Relaxed surfaces of YZrB4 (Pmmm)

Miller indices refer to the conventional cell with roughly a = 3.2 Å, b = 3.7 Å, c = 5.6 Å. A slab's termination, or an adsorbate's site, needn't be the most stable one. Unless it was free, the lattice is the bulk crystal's, which may come from another functional.

A (012) slab (20 B, 5 Y and 5 Zr atoms), relaxed in r2SCAN:
30
Lattice="3.2226 0 0 0 9.287 0 0 0 25.061" pbc="T T F"
B 1.611 3.809 7.944
Y 0 5.859 7.865
B 0 8.649 7.892
Zr 1.611 1.269 8.103
B 1.611 8.045 8.38
B 0 3.271 8.476
B 0 2.13 9.916
B 1.611 6.708 9.909
Zr 1.611 4.172 10.311
Y 0 8.791 10.363
B 1.611 1.577 10.622
B 0 6.165 10.618
B 0 5.084 12.1
B 1.611 0.366 12.244
Y 0 2.452 12.531
Zr 1.611 7.096 12.531
B 1.611 4.538 12.817
B 0 9.107 12.961
B 1.611 3.327 14.439
B 0 8.026 14.443
Y 0 5.401 14.698
Zr 1.611 0.732 14.75
B 0 2.774 15.145
B 1.611 7.483 15.152
B 0 1.633 16.585
B 1.611 6.147 16.681
Zr 1.611 3.635 16.958
B 1.611 1.095 17.117
B 0 5.542 17.169
Y 0 8.332 17.196

A (111) slab (20 B, 5 Y and 5 Zr atoms), relaxed in r2SCAN:
30
Lattice="4.9003 0 0 2.1193 6.1344 0 0 0 25.0096" pbc="T T F"
Y 2.807 4.22 7.809
B 4.224 0.3 7.925
B 5.325 3.288 7.897
Zr 1.719 1.145 8.114
B 5.284 5.095 8.421
B 4.23 1.975 8.45
B 3.092 2.376 9.874
B 4.144 5.474 9.891
Zr 4.503 0.172 10.332
Y 5.563 3.264 10.32
B 2.037 1.017 10.615
B 3.097 4.161 10.629
B 0.988 1.367 12.11
B 2.05 4.53 12.151
Y 3.443 2.291 12.505
Zr 4.502 5.359 12.505
B 4.835 0.053 12.858
B 5.897 3.216 12.899
B 3.788 0.422 14.38
B 4.848 3.566 14.394
Y 1.322 1.319 14.689
Zr 2.382 4.411 14.678
B 3.793 2.207 15.136
B 4.861 5.243 15.118
B 2.655 2.607 16.559
B 3.721 5.623 16.589
Zr 5.166 3.438 16.895
B 1.56 1.295 17.112
B 2.662 4.283 17.085
Y 4.078 0.363 17.201

A (001) slab (12 B, 3 Y and 3 Zr atoms), relaxed in r2SCAN with the first 8 atoms held:
18
Lattice="3.2226 0 0 0 3.6916 0 0 0 31.2007" pbc="T T F"
B 1.611 1.846 12.284
Y 0 0 13.284
B 1.611 1.846 14.284
B 0 1.846 15.197
Zr 1.611 0 16.1
B 0 1.846 17.003
B 1.611 1.846 17.917
Y 0 0 18.917
Y 0 0 7.618
B 1.611 1.846 8.71
B 0 1.846 9.555
Zr 1.611 0 10.455
B 0 1.846 11.382
B 1.611 1.846 19.907
B 0 1.846 20.812
Zr 1.611 0 21.704
B 0 1.846 22.691
B 1.611 1.846 23.18

A (110) slab (40 B, 10 Y and 10 Zr atoms), relaxed in r2SCAN:
60
Lattice="4.9003 0 0 0 11.2672 0 0 0 27.4386" pbc="T T F"
Zr 3.966 2.817 7.835
B 1.449 1.993 7.921
B 1.449 3.64 7.921
Y 2.787 5.746 8.625
Y 2.787 11.155 8.625
B 0.353 0.921 8.856
B 0.353 4.712 8.856
B 0.354 6.527 9.084
B 0.354 10.373 9.084
B 4.145 1.891 10.086
B 4.145 3.742 10.086
B 4.192 7.518 10.092
Zr 1.652 8.45 10.094
B 4.192 9.383 10.092
Zr 1.744 2.817 10.182
Y 0.669 0.021 11.329
B 3.096 0.966 11.264
B 3.096 4.668 11.264
Y 0.669 5.613 11.329
B 3.099 6.614 11.267
B 3.099 10.287 11.267
B 2.06 1.91 12.518
Zr 4.506 2.817 12.534
B 2.06 3.723 12.518
B 2.031 7.547 12.482
Zr 4.484 8.45 12.49
B 2.031 9.353 12.482
Y 3.443 0 13.719
B 0.995 1.008 13.716
B 0.995 4.626 13.716
Y 3.443 5.634 13.719
B 0.99 6.642 13.723
B 0.99 10.259 13.723
Zr 2.402 2.817 14.948
B 4.825 7.544 14.921
Zr 2.379 8.45 14.904
B 4.825 9.357 14.921
B 4.854 1.914 14.956
B 4.854 3.72 14.956
Y 1.316 5.654 16.109
Y 1.316 11.247 16.109
B 3.786 0.981 16.172
B 3.786 4.653 16.172
B 3.789 6.6 16.174
B 3.789 10.301 16.174
B 2.694 1.885 17.347
Zr 0.333 2.817 17.344
B 2.694 3.749 17.347
Zr 0.241 8.45 17.256
B 2.74 7.525 17.353
B 2.74 9.376 17.353
B 1.63 0.894 18.355
B 1.63 4.74 18.355
B 1.632 6.555 18.583
B 1.632 10.346 18.583
Y 4.098 0.113 18.814
Y 4.098 5.521 18.814
B 0.536 7.627 19.518
B 0.536 9.274 19.518
Zr 2.919 8.45 19.603

A (013) slab (56 B, 14 Y and 14 Zr atoms), relaxed in r2SCAN:
84
Lattice="3.2226 0 0 0 24.8504 0 0 0 27.0163" pbc="T T F"
Y 0 24.736 7.617
B 1.611 10.063 7.988
B 1.611 22.825 7.996
B 0 9.864 8.399
Zr 1.611 7.708 8.519
Zr 1.611 20.347 8.582
B 0 22.372 8.633
B 0 5.882 8.706
B 0 18.449 8.692
Y 0 15.714 9.11
Y 0 3.244 9.199
B 1.611 5.386 9.315
B 1.611 17.939 9.279
B 1.611 1.097 9.466
B 1.611 13.723 9.544
B 0 9.074 10.089
Zr 1.611 11.278 10.086
B 0 0.742 10.218
B 0 13.29 10.162
B 0 21.512 10.228
Zr 1.611 23.57 10.288
B 1.611 8.671 10.886
B 1.611 4.411 11.001
B 1.611 16.896 10.986
B 1.611 21.084 11.018
Y 0 6.578 11.083
Y 0 19.019 11.099
Zr 1.611 1.993 11.831
B 0 4.012 11.815
B 0 12.396 11.762
Zr 1.611 14.468 11.812
B 0 16.482 11.775
B 0 24.804 11.887
Y 0 9.881 12.599
B 1.611 11.968 12.556
Y 0 22.295 12.74
B 1.611 24.398 12.699
B 1.611 7.785 12.751
B 1.611 20.196 12.8
B 0 3.216 13.45
B 0 15.683 13.417
Zr 1.611 5.303 13.508
Zr 1.611 17.729 13.508
B 0 7.391 13.566
B 0 19.775 13.599
B 1.611 15.261 14.216
B 1.611 2.822 14.265
B 1.611 11.06 14.317
Y 0 13.162 14.277
Y 0 0.726 14.417
B 1.611 23.49 14.461
B 0 10.654 15.13
B 0 6.595 15.202
Zr 1.611 8.614 15.185
B 0 18.976 15.241
Zr 1.611 20.99 15.205
B 0 23.062 15.254
Y 0 4.029 15.933
Y 0 16.439 15.918
B 1.611 6.196 16.015
B 1.611 14.373 15.998
B 1.611 18.561 16.03
B 1.611 1.936 16.13
Zr 1.611 11.887 16.728
B 0 9.865 16.799
B 0 13.945 16.789
B 0 1.533 16.927
B 0 22.167 16.854
Zr 1.611 24.179 16.931
B 1.611 21.735 17.473
B 1.611 9.51 17.55
B 1.611 5.221 17.702
B 1.611 17.518 17.737
Y 0 7.363 17.818
Y 0 19.743 17.906
B 0 4.725 18.31
B 0 17.008 18.324
B 0 13.086 18.383
Zr 1.611 15.11 18.434
Zr 1.611 2.899 18.497
B 0 0.743 18.618
B 1.611 0.544 19.029
B 1.611 12.632 19.021
Y 0 10.721 19.399

A (112) slab (48 B, 12 Y and 12 Zr atoms), relaxed in r2SCAN:
72
Lattice="4.9003 0 0 -1.3233 14.8745 0 0 0 26.3337" pbc="T T F"
Y 0.119 0.022 7.583
B 3.599 2.183 8.233
B 2.649 9.713 8.293
B 2.529 0.875 8.388
B 1.727 8.49 8.562
Zr 1.083 2.909 8.668
Zr 0.331 10.368 8.65
B -0.994 12.565 8.981
B -0.234 5.03 9.12
B 3.608 3.616 9.235
Y 2.19 5.909 9.23
B 2.868 11.137 9.154
Y 1.439 13.318 9.375
B 1.385 0.674 9.825
B 0.706 8.027 9.809
B -0.263 6.512 10.117
B -1.002 14.038 10.112
Zr 3.21 8.746 10.435
Zr 3.868 1.324 10.488
B 2.454 3.55 10.704
B 1.747 10.977 10.677
B 1.387 2.035 11.02
B 0.701 9.466 10.996
Y -0.678 11.708 11.331
Y 0.024 4.255 11.404
B 3.499 6.482 11.627
B 2.822 13.95 11.643
B 2.458 5.028 11.956
B 1.772 12.469 11.952
Zr 1.079 7.175 12.223
Zr 0.407 14.629 12.257
B 0.333 1.922 12.541
B -0.336 9.36 12.498
B 3.508 7.858 12.824
B 4.174 0.433 12.852
Y 2.114 10.115 13.146
Y 2.787 2.687 13.188
B 1.392 4.944 13.51
B 0.726 12.37 13.481
B 0.336 3.443 13.836
B -0.333 10.881 13.792
Zr 3.821 5.627 14.11
Zr 3.17 13.048 14.077
B 3.128 0.334 14.381
B 2.443 7.774 14.378
B 1.402 6.32 14.707
B 0.755 13.727 14.691
Y -0.024 8.547 14.93
Y 0.678 1.094 15.002
B 4.199 3.336 15.338
B 3.513 10.767 15.313
B 2.447 9.253 15.629
B 3.153 1.825 15.656
Zr 1.032 11.478 15.845
Zr 1.69 4.056 15.898
B 0.263 6.29 16.216
B -0.322 13.639 16.222
B 4.194 4.775 16.524
B 3.515 12.128 16.508
Y 2.138 14.359 16.959
Y 2.71 6.893 17.104
B 1.293 9.186 17.098
B 2.032 1.665 17.18
B 0.234 7.772 17.214
B 0.994 0.237 17.353
Zr 4.569 2.434 17.684
Zr 3.817 9.893 17.666
B 3.173 4.312 17.772
B 2.371 11.928 17.945
B 2.252 3.089 18.04
B 1.301 10.619 18.101
Y -0.119 12.78 18.751
